Relaxed structures from a DFT study of N on O's site in amorphous In-Ga-Zn oxide (In:Ga:Zn = 2:3:1)

They can include metastable forms and reference structures, such as a clean host or a free molecule. Learned potentials proposed many of the starting structures, and made any amorphous part.

A periodic cell (Ga36In24NO101Zn12, charge -1), relaxed in HSE06:
174
Lattice="12.983 0 0 0 12.983 0 0 0 12.983" pbc="T T T"
O 2.093 7.174 0.028
O 8.676 10.15 0.018
O 0.141 4.215 0.132
Ga 8.878 4.371 0.111
O 10.357 5.491 0.09
O 2.892 11.637 0.068
Ga 4.806 12.084 0.161
In 2.087 9.69 0.256
O 6.601 12.265 0.485
O 5.29 9.953 0.574
Ga 9.89 8.979 0.66
In 7.589 1.036 0.756
Ga 6.184 6.247 0.817
Ga 4.965 3.272 0.926
O 0.276 12.666 0.897
Ga 11.935 5.309 1.018
Zn 7.16 10.511 1.034
Zn 1.82 3.556 1.123
O 8.777 2.985 1.346
O 12.561 7.076 1.252
O 4.265 0.447 1.381
O 11.677 2.256 1.471
In 2.231 12.927 1.556
O 11.199 9.811 1.685
O 5.809 4.743 1.77
O 6.362 7.656 1.917
O 9.32 0.18 1.978
Ga 4.861 8.726 2.027
O 3.047 8.976 1.988
O 0.693 9.949 1.965
Zn 12.229 11.454 2.04
In 2.059 6.893 2.091
O 9.228 7.991 2.061
O 1.689 1.85 2.188
Ga 10.104 1.859 2.159
O 1.5 4.919 2.524
Ga 12.3 8.502 2.474
O 4.258 2.883 2.577
O 6.81 1.646 2.666
Ga 12.872 1.617 2.659
O 11.485 5.004 2.773
Ga 5.095 1.083 2.914
O 7.766 10.638 2.923
O 3.853 6.665 3.079
O 8.326 5.416 3.22
In 7.795 3.415 3.284
Ga 9.06 11.953 3.335
O 12.241 0.035 3.357
O 2.433 11.846 3.395
Zn 7.157 6.959 3.544
O 0.811 7.854 3.526
Ga 9.381 9.09 3.526
Ga 1.733 10.056 3.498
Ga 0.073 4.529 3.627
In 4.653 4.771 3.586
O 5.31 12.157 3.744
In 10.129 6.203 3.841
O 5.305 9.193 3.781
O 9.671 2.42 3.87
O 11.095 8.121 3.996
Zn 2.338 2.345 4.137
O 0.224 2.808 4.081
Ga 6.299 10.686 4.067
O 10.155 10.67 4.065
O 4.086 1.191 4.517
O 8.229 8.168 4.685
O 0.278 10.67 4.707
Ga 3.69 12.33 4.665
O 6.364 3.754 4.766
O 8.479 12.889 4.814
O 5.687 6.293 4.896
In 4.08 7.827 4.927
O 2.641 9.356 4.939
O 3.53 3.831 5.137
O 12.965 5.543 5.159
Ga 9.695 1.228 5.266
Ga 0.779 7.234 5.261
Zn 11.573 9.812 5.334
In 0.021 12.719 5.281
O 1.602 1.044 5.546
O 10.051 5.425 5.729
O 2.47 6.656 5.722
O 6.848 10.661 5.83
In 5.198 2.323 5.989
O 11.117 0.367 6.051
Ga 6.485 5.146 6.163
O 0.027 8.527 6.349
Ga 7.489 12.305 6.317
Ga 2.841 4.994 6.402
In 7.043 8.464 6.37
O 3.519 11.668 6.356
O 8.959 2.375 6.491
In 1.594 10.143 6.561
O 6.528 0.852 6.695
Ga 10 3.867 6.668
Ga 12.849 4.698 6.833
O 4.985 8.47 6.788
O 11.72 3.267 7.019
O 1.548 3.827 7.019
O 7.388 6.478 7.04
O 10.655 10.53 6.975
Ga 1.856 1.99 7.098
O 0.477 11.742 7.177
O 6.026 3.758 7.316
O 3.686 1.663 7.384
Zn 9.302 6.389 7.455
Ga 10.633 12.288 7.526
O 3.981 5.56 7.698
O 8.768 12.57 7.66
O 10.457 7.855 7.845
Zn 4.545 10.207 7.79
Ga 3.849 12.86 7.798
Ga 12.298 7.768 7.943
N 0.093 6.117 7.95
O 7.953 9.194 8.102
O 2.714 9.329 8.148
In 7.987 1.53 8.174
O 9.383 4.625 8.159
Ga 9.778 9.509 8.213
O 5.328 11.923 8.392
O 0.822 1.451 8.487
In 4.021 7.486 8.559
In 11.815 2.109 8.817
Ga 0.699 12.574 8.824
O 11.667 12.945 8.89
O 2.618 12.35 9.015
In 5.043 4.345 9.053
O 12.728 9.053 9.213
O 9.719 2.006 9.364
O 5.235 9.144 9.44
Ga 7.077 9.455 9.673
O 6.807 1.121 9.815
In 0.583 5.443 9.789
Zn 8.945 4.201 9.887
O 9.898 10.197 9.88
O 2.396 7.187 9.962
In 1.682 9.133 10.003
Ga 6.021 12.457 10.025
O 12.479 3.641 10.097
O 6.905 4.21 10.112
O 5.027 6.235 10.088
O 4.347 2.838 10.302
O 9.13 6.179 10.409
O 7.249 11.133 10.421
O 0.764 11.794 10.56
O 2.227 4.645 10.724
In 7.071 6.243 10.804
In 11.68 9.764 10.911
Zn 2.863 11.839 10.897
Zn 6.215 2.541 10.998
O 12.286 6.426 11.098
O 7.075 8.314 11.127
Ga 9.819 1.721 11.2
Ga 2.872 3.03 11.334
O 4.711 12.414 11.305
O 3.207 9.685 11.369
O 11.646 1.563 11.537
Ga 10.495 6.567 11.503
In 9.066 11.456 11.471
O 9.219 3.381 11.615
In 3.314 6.167 11.609
In 5.119 8.911 11.677
Ga 12.865 2.981 11.767
O 1.469 2.003 11.885
O 0.537 9.274 11.866
O 8.811 0.483 12.03
O 11.102 11.438 11.972
In 12.635 12.785 11.973
O 10.663 8.296 12.122
Zn 0.223 7.428 12.425
O 4.908 7.011 12.675
O 7.518 5.571 12.763
O 6.185 2.396 12.889
O 3.464 3.859 12.969
